Relaxed structures: In0.25Ga0.75As/In0.125Al0.1875Ga0.6875As on GaAs(001)

Each layer is strained to the substrate's lattice, and an alloy is one quasirandom cell.

A superlattice of the two layers (Al5As48Ga34In9), relaxed in r2SCAN:
96
Lattice="7.9917 0 0 0 7.9917 0 0 0 34.8735" pbc="T T T"
Ga 4.05 0 0.712
In 7.952 -0.001 0.696
Ga 4.039 3.997 0.701
Ga 7.948 3.997 0.684
As 1.991 3.999 2.02
As 2.096 7.989 2.115
As 5.997 3.989 2.205
As 5.913 0.009 2.295
In 2.01 2.024 3.686
Ga 5.98 2.018 3.704
In 2.011 5.968 3.69
Ga 5.98 5.977 3.665
As 4.083 2.009 5.235
As 7.904 1.999 5.214
As 4.106 5.98 5.202
As 7.883 5.991 5.182
Ga 4.046 4.01 6.617
Ga 7.939 4.01 6.616
Ga 4.047 7.975 6.618
Ga 7.942 7.975 6.616
As 2.008 4.079 7.95
As 2 7.902 7.971
As 5.995 0.001 8.103
As 5.98 3.995 8.083
In 2.021 2.007 9.504
Ga 5.98 2.012 9.502
Ga 2.021 5.976 9.482
Ga 5.985 5.981 9.496
As 7.986 5.909 10.872
As 4.11 1.993 11.048
As 7.886 2.087 10.97
As 4.019 5.991 10.953
Ga 4.048 4.013 12.422
Ga 7.929 4.022 12.42
Ga 4.063 7.967 12.427
In 7.932 7.967 12.44
As 1.992 3.998 13.725
As 2.103 7.991 13.819
As 5.985 4.021 13.953
As 5.896 7.973 14.046
In 2.015 2.024 15.393
Ga 5.963 2.018 15.415
In 2.016 5.969 15.395
Ga 5.962 5.977 15.45
As 7.897 1.991 16.902
As 7.907 6.001 16.91
As 4.077 2.02 16.962
As 4.067 5.973 16.972
Ga 7.952 0 18.335
Ga 7.953 3.997 18.298
Ga 4.018 0 18.352
Ga 4.021 3.996 18.39
As 1.983 0 19.744
As 1.956 3.995 19.722
As 6.023 4.004 19.778
As 5.992 7.983 19.798
Al 1.967 2.012 21.156
Ga 6.012 2.011 21.17
Al 1.969 5.979 21.16
Ga 6.013 5.98 21.209
As 3.996 2.088 22.516
As 7.976 1.995 22.613
As 3.98 5.903 22.551
As 0.006 5.997 22.648
Ga 4.017 3.979 24.045
In 4.011 0.015 24.056
Ga 7.963 0.016 24.06
Ga 7.973 3.98 24.053
As 2.001 3.899 25.426
As 1.894 0.099 25.518
As 5.996 3.995 25.52
As 6.083 7.988 25.608
Al 1.977 2.02 26.973
Ga 6.017 2.014 26.989
In 1.979 5.972 26.974
Ga 6.019 5.974 26.994
As 0.008 2.024 28.436
As 3.992 1.992 28.377
As 4.085 6.002 28.466
As 7.908 5.977 28.525
Ga 4.012 3.977 29.817
Ga 4.014 0.021 29.854
Ga 7.983 0.024 29.872
Ga 7.982 3.979 29.908
As 2.01 0.003 31.287
As 5.991 0.023 31.293
As 2.039 3.995 31.266
As 5.961 3.975 31.272
Al 2.029 2.013 32.701
Ga 5.972 2.013 32.704
Al 2.029 5.981 32.699
Ga 5.972 5.981 32.665
As 7.976 5.904 34.042
As 7.986 2.089 34.053
As 4.025 6 34.148
As 4.015 1.994 34.159
